Relaxed structures: Pm-3m SrHg(110) on F-43m SiGe(110)

3 cells of SrHg(110) on 3 of SiGe(110), with [1-11] along [1-1-2]; the film is strained by −1.0% and −1.0% in the plane and +0.8% along its normal. The learned potential PET-MAD placed the film on the substrate, for up to three pairs of terminations. DFT then relaxed up to 6 Å on each side of the interface, with the rest of the substrate held and the rest of the film rigid, and the same atoms of each slab alone.

The interface (36 Ge, 6 H, 15 Hg, 36 Si and 15 Sr atoms), relaxed in r2SCAN+rVV10:
108
Lattice="3.9106 5.5305 0 -7.8213 5.5305 0 0 0 50.4" pbc="T T F"
H 0.014 0.519 7.047
H -1.949 3.64 7.017
H 1.962 3.64 7.017
H -3.897 6.05 7.047
H 0.014 6.05 7.047
H -1.949 9.171 7.017
Si 0.007 1.399 8.254
Ge -1.948 2.748 8.269
Si -3.903 6.929 8.254
Si 0.007 6.929 8.254
Ge -5.858 8.278 8.269
Ge -1.948 8.278 8.269
Si -5.86 4.153 10.188
Si -1.95 4.153 10.188
Si 1.961 4.153 10.188
Ge -7.814 5.533 10.189
Ge -3.903 5.533 10.189
Ge 0.007 5.533 10.189
Si 0.003 1.384 12.142
Ge -1.952 2.767 12.144
Si -3.908 6.914 12.142
Si 0.003 6.914 12.142
Ge -5.862 8.297 12.144
Ge -1.952 8.297 12.144
Ge 0 0 14.098
Si -5.866 4.148 14.098
Si -1.955 4.148 14.098
Si 1.955 4.148 14.098
Ge -3.911 5.53 14.098
Ge 0 5.531 14.098
Si 0 1.383 16.053
Ge -1.955 2.765 16.053
Ge 1.955 2.765 16.053
Si -3.911 6.913 16.053
Si 0 6.913 16.053
Ge -1.955 8.296 16.053
Ge 0 0 18.008
Si -5.866 4.148 18.008
Si -1.955 4.148 18.008
Si 1.955 4.148 18.008
Ge -3.911 5.53 18.008
Ge 0 5.531 18.008
Si 0 1.383 19.964
Ge -1.955 2.765 19.964
Ge 1.955 2.765 19.964
Si -3.911 6.913 19.964
Si 0 6.913 19.964
Ge -1.955 8.296 19.964
Ge 0 0 21.919
Si -5.866 4.148 21.919
Si -1.955 4.148 21.919
Si 1.955 4.148 21.919
Ge -3.911 5.53 21.919
Ge 0 5.531 21.919
Si 0 1.383 23.874
Ge -1.955 2.765 23.874
Ge 1.955 2.765 23.874
Si -3.911 6.913 23.874
Si 0 6.913 23.874
Ge -1.955 8.296 23.874
Si 1.954 4.14 25.836
Si -1.952 4.159 25.816
Ge -3.91 5.532 25.837
Ge -0.003 5.543 25.842
Si -1.958 9.678 25.837
Ge -3.91 11.046 25.827
Ge -1.938 2.735 27.727
Si -0.004 1.364 27.779
Si -3.89 6.894 27.819
Si -0.013 6.939 27.8
Ge -5.866 8.274 27.792
Ge -1.971 8.331 27.826
Si -1.806 4.047 29.705
Ge -3.786 5.444 29.743
Si 1.908 4.066 29.781
Si -5.977 4.236 29.785
Ge -0.023 5.661 29.806
Ge -0.143 0.154 29.855
Hg -0.744 2.506 31.793
Sr -3.973 3.011 31.825
Sr -5.503 6.977 31.782
Hg -2.212 6.066 32.108
Hg -3.209 9.466 32.275
Sr 1.446 5.19 32.437
Hg -4.59 4.994 34.784
Sr 0.057 0.493 34.946
Sr -1.332 4.109 34.856
Sr -2.652 7.773 34.93
Hg 1.987 3.206 35.015
Hg 0.607 6.965 35.051
Hg -0.667 2.298 37.722
Sr -3.926 3.219 37.722
Sr 1.288 5.063 37.722
Hg -1.97 5.985 37.722
Sr -5.229 6.906 37.722
Hg -3.274 9.671 37.722
Sr -0.016 0.453 40.488
Sr -1.319 4.139 40.488
Sr -2.623 7.826 40.488
Hg 1.94 3.222 40.586
Hg -4.577 5.066 40.586
Hg 0.637 6.909 40.586
Hg -0.672 2.297 43.182
Hg -1.975 5.984 43.182
Hg -3.279 9.671 43.182
Sr -3.926 3.218 43.375
Sr 1.288 5.061 43.375
Sr -5.229 6.905 43.375

The strained slab of Pm-3m SrHg(110) alone (15 Hg and 15 Sr atoms), relaxed in r2SCAN+rVV10:
30
Lattice="3.9106 5.5305 0 -7.8213 5.5305 0 0 0 25.6" pbc="T T F"
Sr -3.918 3.225 7.136
Sr 1.295 5.068 7.135
Sr -5.223 6.911 7.136
Hg -0.66 2.302 7.398
Hg -1.963 5.992 7.397
Hg -3.267 9.676 7.397
Hg 1.944 3.224 9.944
Hg -4.574 5.068 9.945
Hg 0.64 6.912 9.944
Sr -0.011 0.458 10.054
Sr -1.314 4.146 10.053
Sr -2.618 7.832 10.054
Hg -0.664 2.302 12.805
Sr -3.923 3.223 12.805
Sr 1.291 5.067 12.805
Hg -1.968 5.989 12.805
Sr -5.227 6.91 12.805
Hg -3.272 9.675 12.805
Sr -0.013 0.457 15.572
Sr -1.317 4.144 15.572
Sr -2.62 7.831 15.572
Hg 1.943 3.226 15.67
Hg -4.575 5.07 15.67
Hg 0.639 6.913 15.67
Hg -0.669 2.301 18.266
Hg -1.973 5.988 18.266
Hg -3.276 9.675 18.266
Sr -3.924 3.222 18.459
Sr 1.291 5.065 18.459
Sr -5.227 6.909 18.459
